Relaxed structures: P-3m1 TiSe2(0001) on I222 Ag2BaSnSe4(001)

15 cells of TiSe2(0001) on 3 of Ag2BaSnSe4(001), with [11-20] along [110]; the film is strained by +2.1% and −3.9% in the plane and +1.3% along its normal. The learned potential PET-MAD placed the film on the substrate, for up to three pairs of terminations. DFT then relaxed up to 6 Å on each side of the interface, with the rest of the substrate held and the rest of the film rigid, and the same atoms of each slab alone.

The interface (36 Ag, 18 Ba, 132 Se, 18 Sn and 30 Ti atoms), relaxed in r2SCAN+rVV10:
234
Lattice="7.139 7.4785 0 -14.2779 7.4785 0 0 0 50.4" pbc="T T F"
Se -2.003 1.505 7.288
Se -5.154 5.999 7.285
Se 1.985 5.999 7.285
Se -9.142 8.983 7.288
Se -2.003 8.983 7.288
Se -5.154 13.478 7.285
Ag -0.009 0.016 7.437
Ag -7.148 7.494 7.437
Ag -0.009 7.494 7.437
Sn -10.716 7.487 8.611
Sn -3.577 7.487 8.611
Sn 3.562 7.487 8.611
Ba -7.142 3.743 8.898
Ba -0.003 3.743 8.898
Ba -7.142 11.222 8.898
Se -9.286 6.001 10.154
Se -2.147 6.001 10.154
Se 4.992 6.001 10.154
Se -12.136 8.972 10.165
Se -4.997 8.972 10.165
Se 2.142 8.972 10.165
Ag 0.001 0.003 10.361
Ag -7.138 7.482 10.361
Ag 0.001 7.482 10.361
Ag -3.568 3.747 11.4
Ag 3.571 3.747 11.4
Ag -3.568 11.225 11.4
Se -1.463 2.244 11.494
Se -5.681 5.241 11.493
Se 1.458 5.241 11.493
Se -8.602 9.723 11.494
Se -1.463 9.723 11.494
Se -5.681 12.72 11.493
Sn -7.139 3.739 12.927
Sn 0 3.739 12.927
Ba -10.708 7.478 12.927
Ba -3.57 7.479 12.927
Ba 3.57 7.478 12.927
Sn -7.139 11.218 12.927
Se 1.465 2.261 14.38
Ag -3.57 3.739 14.419
Ag 3.57 3.739 14.419
Se -8.604 5.218 14.38
Se -1.465 5.218 14.38
Se -5.674 9.739 14.38
Se 1.465 9.739 14.38
Ag -3.57 11.218 14.419
Se -8.604 12.696 14.38
Ag 0 0 15.61
Se -2.105 1.479 15.649
Se -5.034 6 15.649
Se 2.105 6 15.649
Ag -7.139 7.479 15.61
Ag 0 7.479 15.61
Se -9.244 8.957 15.649
Se -2.105 8.957 15.649
Se -5.034 13.478 15.649
Ba -7.139 3.739 17.102
Ba 0 3.739 17.102
Sn -10.708 7.478 17.102
Sn -3.57 7.479 17.102
Sn 3.57 7.478 17.102
Ba -7.139 11.218 17.102
Ag 0 0 18.594
Se -9.244 6 18.554
Se -2.105 6 18.554
Se 5.034 6 18.554
Ag -7.139 7.479 18.594
Ag 0 7.479 18.594
Se -12.173 8.957 18.554
Se -5.034 8.957 18.554
Se 2.105 8.957 18.554
Se -1.465 2.261 19.824
Ag -3.57 3.739 19.785
Ag 3.57 3.739 19.785
Se -5.674 5.218 19.824
Se 1.465 5.218 19.824
Se -8.604 9.739 19.824
Se -1.465 9.739 19.824
Ag -3.57 11.218 19.785
Se -5.674 12.696 19.824
Sn -7.139 3.739 21.276
Sn 0 3.739 21.276
Ba -10.708 7.478 21.276
Ba -3.57 7.479 21.276
Ba 3.57 7.478 21.276
Sn -7.139 11.218 21.276
Se 1.465 2.261 22.729
Se -8.604 5.218 22.729
Se -1.465 5.218 22.729
Se -5.674 9.739 22.729
Se 1.465 9.739 22.729
Se -8.604 12.696 22.729
Ag -3.57 3.739 22.768
Ag 3.57 3.739 22.768
Ag -3.57 11.218 22.768
Ag 0 0 23.959
Se -2.105 1.479 23.998
Se -5.034 6 23.998
Se 2.105 6 23.998
Ag -7.139 7.479 23.959
Ag 0 7.479 23.959
Se -9.244 8.957 23.998
Se -2.105 8.957 23.998
Se -5.034 13.478 23.998
Ba -7.139 3.739 25.451
Ba 0 3.739 25.451
Sn -10.708 7.478 25.451
Sn -3.57 7.479 25.451
Sn 3.57 7.478 25.451
Ba -7.139 11.218 25.451
Se -9.25 5.984 26.877
Se -2.112 5.992 26.884
Se 5.02 5.976 26.875
Se -12.167 8.968 26.878
Se -5.032 8.97 26.879
Se 2.11 8.961 26.886
Ag -7.142 7.476 26.988
Ag 0 7.477 26.986
Ag 7.133 7.476 26.981
Ag -3.551 3.741 28.131
Ag 3.556 3.723 28.1
Ag -3.583 11.225 28.111
Se -1.449 2.216 28.166
Se -5.682 5.223 28.162
Se 1.433 5.223 28.197
Se -8.587 9.717 28.16
Se -1.461 9.72 28.167
Se -5.696 12.742 28.154
Ba -10.693 7.472 29.538
Ba -3.598 7.491 29.537
Ba 3.572 7.452 29.536
Sn -7.154 11.245 29.638
Sn 0.013 11.199 29.65
Sn -0.011 3.707 29.67
Se -1.629 5.225 30.899
Se 1.539 9.654 30.943
Se 1.544 2.179 30.951
Se -8.636 5.262 30.956
Se -5.571 9.788 30.964
Se -8.719 12.686 31.001
Ag -3.598 3.681 31.118
Ag -10.731 11.183 31.082
Ag -3.54 11.266 31.074
Se 0.004 1.234 34.045
Se -3.313 2.229 34.02
Se -4.263 5.708 34.015
Se -7.595 6.715 34.037
Se 1.446 7.205 34.03
Se -10.933 7.701 33.974
Se -1.894 8.197 34.024
Se -8.541 10.19 34.017
Se -2.873 11.666 34.05
Se -6.174 12.671 34.018
Se 2.406 3.745 34.056
Se -0.914 4.705 34.093
Se 4.76 6.235 34.066
Se -5.21 9.178 34.112
Se 0.475 10.703 34.052
Ti -12.873 7.206 35.54
Ti 0.472 3.212 35.595
Ti -2.853 4.227 35.581
Ti -6.215 5.204 35.566
Ti 2.839 5.732 35.616
Ti -9.53 6.21 35.551
Ti -0.48 6.713 35.578
Ti -3.824 7.694 35.614
Ti 5.225 8.213 35.603
Ti -7.154 8.697 35.596
Ti 1.882 9.227 35.567
Ti -10.476 9.709 35.553
Ti -1.45 10.188 35.579
Ti -4.788 11.197 35.613
Ti -8.108 12.195 35.561
Se -1.46 2.715 37.123
Se -4.794 3.712 37.1
Se -8.139 4.713 37.092
Se 0.924 5.213 37.129
Se -2.411 6.195 37.116
Se -5.75 7.181 37.122
Se 3.29 7.724 37.12
Se -9.097 8.185 37.096
Se -0.036 8.693 37.105
Se -12.391 9.176 37.09
Se -3.358 9.688 37.13
Se -6.717 10.691 37.12
Se -10.021 11.676 37.099
Se -4.322 13.198 37.094
Se -7.642 14.174 37.093
Se -0.097 1.203 40.156
Se -3.429 2.2 40.156
Se 2.282 3.696 40.156
Se -1.049 4.693 40.156
Se -4.381 5.69 40.156
Se 4.662 6.189 40.156
Se -7.712 6.688 40.156
Se 1.33 7.186 40.156
Se -11.044 7.685 40.156
Se -2.001 8.183 40.156
Se -5.333 9.18 40.156
Se -8.664 10.178 40.156
Se 0.379 10.676 40.156
Se -2.953 11.673 40.156
Se -6.285 12.67 40.156
Ti 0.352 3.185 41.689
Ti -2.979 4.182 41.689
Ti -6.311 5.179 41.689
Ti 2.732 5.677 41.689
Ti -9.642 6.176 41.689
Ti -0.6 6.675 41.689
Ti -12.974 7.173 41.689
Ti -3.931 7.672 41.689
Ti 5.112 8.17 41.689
Ti -7.263 8.669 41.689
Ti 1.78 9.167 41.689
Ti -10.594 9.666 41.689
Ti -1.552 10.164 41.689
Ti -4.883 11.162 41.689
Ti -8.215 12.159 41.689
Se -1.579 2.69 43.221
Se -4.911 3.687 43.221
Se -8.242 4.685 43.221
Se 0.8 5.183 43.221
Se -2.531 6.18 43.221
Se -5.863 7.177 43.221
Se 3.18 7.676 43.221
Se -9.194 8.175 43.221
Se -0.152 8.673 43.221
Se -12.526 9.172 43.221
Se -3.483 9.67 43.221
Se -6.815 10.667 43.221
Se -10.146 11.665 43.221
Se -4.435 13.16 43.221
Se -7.767 14.157 43.221

The strained slab of P-3m1 TiSe2(0001) alone (60 Se and 30 Ti atoms), relaxed in r2SCAN+rVV10:
90
Lattice="7.139 7.4785 0 -14.2779 7.4785 0 0 0 22.4" pbc="T T F"
Se 0.039 1.226 6.537
Se -3.292 2.224 6.537
Se 2.419 3.718 6.537
Se -0.912 4.717 6.539
Se -4.243 5.713 6.538
Se 4.799 6.212 6.537
Se -7.576 6.709 6.539
Se 1.467 7.209 6.538
Se -10.905 7.709 6.538
Se -1.863 8.207 6.539
Se -5.196 9.202 6.538
Se -8.526 10.201 6.537
Se 0.516 10.7 6.539
Se -2.816 11.695 6.539
Se -6.146 12.694 6.537
Ti 0.482 3.21 8.075
Ti -2.85 4.208 8.075
Ti -6.184 5.202 8.076
Ti 2.861 5.705 8.072
Ti -9.51 6.204 8.076
Ti -0.47 6.699 8.078
Ti -12.848 7.195 8.072
Ti -3.805 7.693 8.072
Ti 5.24 8.196 8.074
Ti -7.131 8.699 8.073
Ti 1.909 9.194 8.073
Ti -10.469 9.688 8.075
Ti -1.425 10.185 8.076
Ti -4.75 11.191 8.075
Ti -8.088 12.181 8.072
Se -1.438 2.717 9.607
Se -4.769 3.714 9.607
Se -8.1 4.713 9.608
Se 0.943 5.21 9.607
Se -2.39 6.207 9.607
Se -5.72 7.206 9.606
Se 3.322 7.703 9.606
Se -9.054 8.201 9.607
Se -0.01 8.7 9.608
Se -12.384 9.2 9.607
Se -3.341 9.698 9.607
Se -6.674 10.694 9.606
Se -10.004 11.693 9.605
Se -4.295 13.187 9.606
Se -7.624 14.185 9.606
Se -0.049 1.216 12.676
Se -3.381 2.213 12.676
Se 2.33 3.709 12.676
Se -1.001 4.706 12.676
Se -4.333 5.703 12.676
Se 4.71 6.202 12.676
Se -7.664 6.7 12.676
Se 1.378 7.199 12.676
Se -10.996 7.698 12.676
Se -1.953 8.196 12.676
Se -5.285 9.193 12.676
Se -8.616 10.19 12.676
Se 0.426 10.689 12.676
Se -2.905 11.686 12.676
Se -6.237 12.683 12.676
Ti 0.4 3.197 14.209
Ti -2.931 4.195 14.209
Ti -6.263 5.192 14.209
Ti 2.78 5.69 14.209
Ti -9.594 6.189 14.209
Ti -0.552 6.688 14.209
Ti -12.926 7.186 14.209
Ti -3.883 7.685 14.209
Ti 5.16 8.183 14.209
Ti -7.215 8.682 14.209
Ti 1.828 9.18 14.209
Ti -10.546 9.679 14.209
Ti -1.504 10.177 14.209
Ti -4.835 11.175 14.209
Ti -8.167 12.172 14.209
Se -1.531 2.703 15.74
Se -4.863 3.7 15.74
Se -8.194 4.697 15.74
Se 0.848 5.196 15.74
Se -2.483 6.193 15.74
Se -5.815 7.19 15.74
Se 3.228 7.689 15.74
Se -9.146 8.187 15.74
Se -0.104 8.686 15.74
Se -12.478 9.185 15.74
Se -3.435 9.683 15.74
Se -6.767 10.68 15.74
Se -10.098 11.677 15.74
Se -4.387 13.173 15.74
Se -7.719 14.17 15.74
